Relaxed structures from a DFT study of B on Si's site next to N on C's site in SiC (P63mc); 4H polytype

They can include metastable forms, forms that only their symmetry keeps from distorting, and reference structures, such as a clean host or a free molecule. Many lattices were held, and may come from another functional. Learned potentials proposed many of the starting structures, and made any amorphous part.

A supercell with the defect (1 B, 47 C, 1 N and 47 Si atoms), relaxed in r2SCAN:
96
Lattice="9.2337 5.3311 0 -9.2337 5.3311 0 0 5.3311 10.0772" pbc="T T T"
Si -1.539 2.628 0.01
Si -4.615 2.666 0
Si 1.538 2.666 0
Si 6.187 5.348 0.012
Si 9.203 5.348 0.012
C -1.539 2.66 1.895
C 1.538 2.666 1.893
C -6.157 5.332 1.89
C -3.078 5.327 1.884
C 0 5.327 1.884
C 3.079 5.332 1.89
C 6.157 5.329 1.899
C -4.616 7.998 1.886
C -1.539 7.994 1.886
C 1.538 7.998 1.886
C 4.618 7.997 1.893
C -0.001 10.66 1.899
Si 0.002 1.775 2.531
Si -4.614 4.444 2.523
Si -1.538 4.438 2.517
Si 1.538 4.444 2.523
Si 4.617 4.442 2.525
Si -6.155 7.109 2.521
Si -3.078 7.106 2.514
Si 0.002 7.105 2.514
Si 3.079 7.109 2.521
Si 6.156 7.106 2.531
Si -1.538 9.766 2.532
Si 1.541 9.773 2.524
C -1.538 4.438 4.405
C 1.533 4.446 4.423
C -6.158 7.11 4.416
C -3.08 7.107 4.402
C 0.004 7.107 4.402
C 3.082 7.11 4.416
C 6.157 7.102 4.422
C -4.62 9.773 4.418
C -1.538 9.762 4.429
C 1.545 9.773 4.419
C 4.625 9.777 4.423
C 0.001 12.433 4.422
Si -3.064 5.338 5.04
Si -0.013 5.338 5.04
Si 3.073 5.334 5.044
Si -7.699 8 5.045
Si -4.618 7.997 5.037
Si -1.538 7.978 5.041
Si 1.541 7.996 5.037
Si 4.622 8 5.045
Si 7.695 7.995 5.039
Si -3.079 10.654 5.046
Si 0.002 10.654 5.047
Si 3.084 10.666 5.044
C -2.96 5.4 6.94
C -0.119 5.4 6.94
C -1.539 7.857 6.941
C -4.624 8 6.924
C 1.545 8 6.924
C 4.637 8.015 6.933
C -3.074 10.635 6.934
C -0.005 10.634 6.934
C -6.182 10.671 6.932
C 3.102 10.672 6.932
C -1.539 13.32 6.925
C 1.519 13.346 6.933
B -1.541 6.221 7.199
Si -3.062 8.833 7.549
Si -0.018 8.833 7.549
Si 6.191 8.927 7.549
Si 4.669 11.562 7.55
Si -0.037 14.259 7.549
Si 1.484 6.231 7.55
Si -6.163 8.891 7.555
Si 3.083 8.891 7.556
Si -1.54 11.542 7.555
Si -4.618 11.552 7.557
Si 1.538 11.552 7.557
C 1.506 6.224 9.453
C -6.156 8.888 9.452
C -3.064 8.855 9.45
C -0.015 8.855 9.45
C 3.077 8.888 9.452
C 6.174 8.914 9.45
C -1.54 11.55 9.451
C -4.618 11.553 9.452
C 1.539 11.552 9.452
C 4.649 11.555 9.453
C -0.019 14.244 9.45
N -1.54 6.219 9.622
Si 4.625 8.008 10.072
Si -3.074 10.65 10.071
Si -0.003 10.649 10.071
Si -6.168 10.665 10.074
Si 3.09 10.665 10.074
Si -1.539 13.329 10.074
Si 1.532 13.339 10.071

A supercell with the defect (1 B, 47 C, 1 N and 47 Si atoms), relaxed in HSE06:
96
Lattice="9.2337 5.3311 0 -9.2337 5.3311 0 0 5.3311 10.0772" pbc="T T T"
Si -1.539 2.627 0.01
Si -4.616 2.666 0
Si 1.538 2.666 0
Si 6.188 5.349 0.012
Si 9.202 5.349 0.012
C -1.539 2.66 1.896
C 1.538 2.666 1.893
C -6.157 5.332 1.89
C -3.078 5.327 1.884
C 0 5.327 1.884
C 3.079 5.332 1.89
C 6.157 5.329 1.9
C -4.616 7.998 1.886
C -1.539 7.994 1.887
C 1.538 7.998 1.886
C 4.618 7.997 1.893
C -0.002 10.66 1.9
Si 0.002 1.775 2.531
Si -4.614 4.444 2.523
Si -1.538 4.438 2.516
Si 1.537 4.444 2.523
Si 4.617 4.442 2.524
Si -6.155 7.109 2.521
Si -3.078 7.105 2.514
Si 0.002 7.105 2.514
Si 3.079 7.109 2.521
Si 6.155 7.106 2.531
Si -1.538 9.765 2.533
Si 1.541 9.773 2.524
C -1.538 4.437 4.404
C 1.532 4.446 4.423
C -6.158 7.11 4.416
C -3.08 7.107 4.402
C 0.004 7.107 4.403
C 3.082 7.11 4.417
C 6.157 7.102 4.422
C -4.62 9.773 4.418
C -1.538 9.761 4.429
C 1.545 9.773 4.418
C 4.626 9.777 4.423
C 0.001 12.433 4.422
Si -3.063 5.339 5.04
Si -0.014 5.338 5.04
Si 3.072 5.334 5.044
Si -7.699 8 5.044
Si -4.618 7.996 5.036
Si -1.538 7.976 5.041
Si 1.541 7.996 5.037
Si 4.622 8 5.044
Si 7.695 7.995 5.039
Si -3.078 10.654 5.046
Si 0.002 10.654 5.046
Si 3.084 10.665 5.043
C -2.957 5.401 6.941
C -0.122 5.401 6.941
C -1.539 7.855 6.942
C -4.624 8 6.924
C 1.545 8 6.924
C 4.637 8.015 6.933
C -3.075 10.635 6.934
C -0.005 10.634 6.934
C -6.182 10.672 6.933
C 3.103 10.672 6.933
C -1.539 13.32 6.925
C 1.518 13.346 6.933
B -1.54 6.221 7.202
Si 1.483 6.231 7.55
Si -3.062 8.833 7.549
Si -0.019 8.832 7.549
Si 6.191 8.928 7.549
Si 4.67 11.562 7.55
Si -0.037 14.259 7.549
Si -6.163 8.891 7.555
Si 3.084 8.891 7.555
Si -1.54 11.542 7.555
Si -4.618 11.552 7.557
Si 1.538 11.552 7.557
C 1.505 6.224 9.453
C -6.157 8.888 9.452
C -3.064 8.855 9.45
C -0.015 8.855 9.45
C 3.078 8.888 9.452
C 6.174 8.914 9.45
C -1.54 11.55 9.451
C -4.618 11.553 9.452
C 1.539 11.553 9.452
C 4.65 11.555 9.453
C -0.019 14.245 9.45
N -1.54 6.219 9.62
Si 4.625 8.008 10.071
Si -3.074 10.649 10.07
Si -0.004 10.649 10.07
Si -6.168 10.666 10.073
Si 3.09 10.666 10.074
Si -1.539 13.329 10.074
Si 1.531 13.339 10.071

A supercell with the defect (1 B, 47 C, 1 N and 47 Si atoms), relaxed in PBEsol:
96
Lattice="9.2337 5.3311 0 -9.2337 5.3311 0 0 5.3311 10.0772" pbc="T T T"
Si -1.539 2.632 0
Si -4.617 2.667 0
Si 1.54 2.667 0
Si 6.184 5.347 0.002
Si 9.206 5.346 0.002
C -1.539 2.657 1.888
C 1.538 2.666 1.893
C -6.157 5.332 1.89
C -3.077 5.327 1.884
C -0.001 5.326 1.884
C 3.078 5.332 1.89
C 6.161 5.33 1.892
C -4.615 7.998 1.886
C -1.539 7.993 1.887
C 1.537 7.998 1.886
C 4.617 7.998 1.894
C -0.005 10.661 1.892
Si 0.002 1.775 2.528
Si -4.614 4.445 2.526
Si -1.538 4.438 2.516
Si 1.537 4.445 2.526
Si 4.618 4.443 2.521
Si -6.155 7.11 2.522
Si -3.078 7.105 2.517
Si 0.001 7.105 2.517
Si 3.078 7.11 2.522
Si 6.155 7.106 2.528
Si -1.538 9.764 2.532
Si 1.539 9.774 2.521
C -1.538 4.437 4.406
C 1.531 4.447 4.426
C -6.158 7.11 4.416
C -3.079 7.106 4.406
C 0.003 7.106 4.406
C 3.082 7.11 4.416
C 6.158 7.102 4.42
C -4.619 9.774 4.416
C -1.538 9.759 4.43
C 1.544 9.774 4.416
C 4.627 9.778 4.426
C 0.001 12.432 4.42
Si 3.073 5.334 5.043
Si -7.699 8 5.044
Si -4.617 7.997 5.037
Si 1.54 7.997 5.037
Si 4.622 8 5.044
Si 7.695 7.994 5.039
Si -3.078 10.654 5.046
Si 0.001 10.654 5.046
Si 3.084 10.666 5.043
Si -3.061 5.339 5.051
Si -0.016 5.339 5.051
Si -1.538 7.974 5.051
C -4.624 8 6.924
C 1.546 8 6.924
C 4.637 8.014 6.933
C -3.075 10.635 6.933
C -0.004 10.634 6.934
C -6.181 10.672 6.932
C 3.102 10.672 6.932
C -1.539 13.319 6.925
C 1.518 13.345 6.933
C -2.954 5.403 6.953
C -0.125 5.402 6.953
C -1.539 7.851 6.954
B -1.54 6.221 7.256
Si 1.484 6.229 7.549
Si -3.061 8.835 7.548
Si -0.02 8.834 7.548
Si 6.189 8.928 7.548
Si 4.669 11.561 7.549
Si -0.035 14.259 7.548
Si -6.163 8.891 7.554
Si 3.083 8.891 7.555
Si -1.54 11.542 7.555
Si -4.618 11.552 7.556
Si 1.538 11.552 7.556
C -3.066 8.858 9.449
C -0.013 8.857 9.449
C 6.173 8.911 9.449
C -0.018 14.242 9.449
C 1.508 6.225 9.452
C -6.157 8.888 9.452
C 3.078 8.888 9.452
C -1.54 11.549 9.451
C -4.618 11.553 9.452
C 1.538 11.552 9.452
C 4.647 11.556 9.452
N -1.54 6.219 9.566
Si 4.626 8.007 10.071
Si -3.074 10.65 10.071
Si -0.003 10.649 10.071
Si -6.167 10.666 10.073
Si 3.089 10.666 10.074
Si -1.539 13.327 10.074
Si 1.531 13.338 10.071

A supercell with the defect (1 B, 47 C, 1 N and 47 Si atoms), relaxed in RPBE:
96
Lattice="9.2337 5.3311 0 -9.2337 5.3311 0 0 5.3311 10.0772" pbc="T T T"
Si -1.539 2.633 0.001
Si -4.617 2.667 0
Si 1.539 2.667 0
Si 6.184 5.346 0.004
Si 9.207 5.346 0.003
C -1.539 2.657 1.889
C 1.538 2.666 1.893
C -6.157 5.332 1.89
C -3.078 5.327 1.884
C -0.001 5.326 1.884
C 3.078 5.332 1.891
C 6.16 5.33 1.893
C -4.615 7.998 1.886
C -1.539 7.993 1.887
C 1.537 7.998 1.886
C 4.617 7.998 1.893
C -0.005 10.661 1.893
Si 0.002 1.775 2.529
Si -4.614 4.445 2.526
Si -1.538 4.438 2.517
Si 1.537 4.445 2.526
Si 4.617 4.443 2.522
Si -6.155 7.11 2.522
Si -3.078 7.105 2.517
Si 0.001 7.105 2.517
Si 3.078 7.11 2.522
Si 6.155 7.106 2.529
Si -1.538 9.764 2.532
Si 1.54 9.774 2.522
C -1.538 4.437 4.406
C 1.531 4.447 4.425
C -6.158 7.11 4.416
C -3.079 7.106 4.406
C 0.003 7.106 4.406
C 3.082 7.11 4.416
C 6.158 7.102 4.42
C -4.62 9.774 4.416
C -1.538 9.76 4.429
C 1.544 9.774 4.416
C 4.627 9.778 4.425
C 0.001 12.432 4.42
Si -3.062 5.339 5.049
Si -0.015 5.338 5.05
Si 3.073 5.334 5.043
Si -7.699 8 5.044
Si -4.617 7.997 5.037
Si 1.54 7.997 5.037
Si 4.622 8 5.044
Si 7.695 7.995 5.039
Si -3.078 10.655 5.046
Si 0.001 10.654 5.046
Si 3.084 10.666 5.043
Si -1.538 7.975 5.05
C -4.625 8 6.924
C 1.546 8 6.924
C 4.637 8.014 6.933
C -3.075 10.635 6.934
C -0.004 10.634 6.934
C -6.181 10.672 6.933
C 3.102 10.672 6.933
C -1.539 13.319 6.925
C 1.518 13.345 6.933
C -2.955 5.402 6.952
C -0.124 5.402 6.952
C -1.539 7.853 6.953
B -1.541 6.221 7.246
Si 1.484 6.229 7.549
Si -3.061 8.835 7.548
Si -0.019 8.834 7.548
Si 6.189 8.928 7.548
Si 4.668 11.561 7.549
Si -0.035 14.259 7.548
Si -6.163 8.891 7.555
Si 3.084 8.891 7.555
Si -1.54 11.542 7.555
Si -4.618 11.552 7.556
Si 1.538 11.552 7.556
C -3.066 8.858 9.449
C -0.013 8.857 9.449
C 6.173 8.911 9.449
C -0.018 14.242 9.449
C 1.509 6.224 9.451
C -6.157 8.888 9.452
C 3.078 8.888 9.452
C -1.54 11.549 9.451
C -4.618 11.553 9.452
C 1.538 11.552 9.452
C 4.646 11.555 9.452
N -1.54 6.219 9.568
Si 4.625 8.007 10.071
Si -3.075 10.65 10.07
Si -0.003 10.65 10.07
Si -6.167 10.666 10.073
Si 3.089 10.666 10.074
Si -1.539 13.327 10.074
Si 1.531 13.338 10.071
